Relaxed structures from a DFT study of gaseous CCl2Br2; name: dibromodichloromethane

They can include metastable forms and fragments. An ion may have rearranged or come apart. Learned potentials proposed many of the starting structures.

The neutral form of CCl2Br2 (2 Br, 1 C and 2 Cl atoms, singlet), relaxed in ωB97X-D3(BJ):
5
pbc="F F F"
C 0.038 0.015 -0.012
Cl 1.31 -0.952 -0.739
Cl 0.571 1.68 0.138
Br -0.384 -0.686 1.733
Br -1.536 -0.057 -1.12

The cation of CCl2Br2 (2 Br, 1 C and 2 Cl atoms, charge +1, doublet), relaxed in ωB97X-D3(BJ):
5
pbc="F F F"
C 0.184 0.074 -0.046
Cl 1.413 -0.889 -0.727
Cl 0.608 1.702 0.227
Br -0.665 -0.766 1.516
Br -1.54 -0.121 -0.97

The anion of CCl2Br2 (2 Br, 1 C and 2 Cl atoms, charge -1, doublet), relaxed in ωB97X-D3(BJ):
5
pbc="F F F"
C 0.187 0.013 0.092
Cl 1.355 -1.015 -0.699
Cl 0.743 1.665 0.183
Br -0.273 -0.665 1.826
Br -2.012 0.003 -1.402
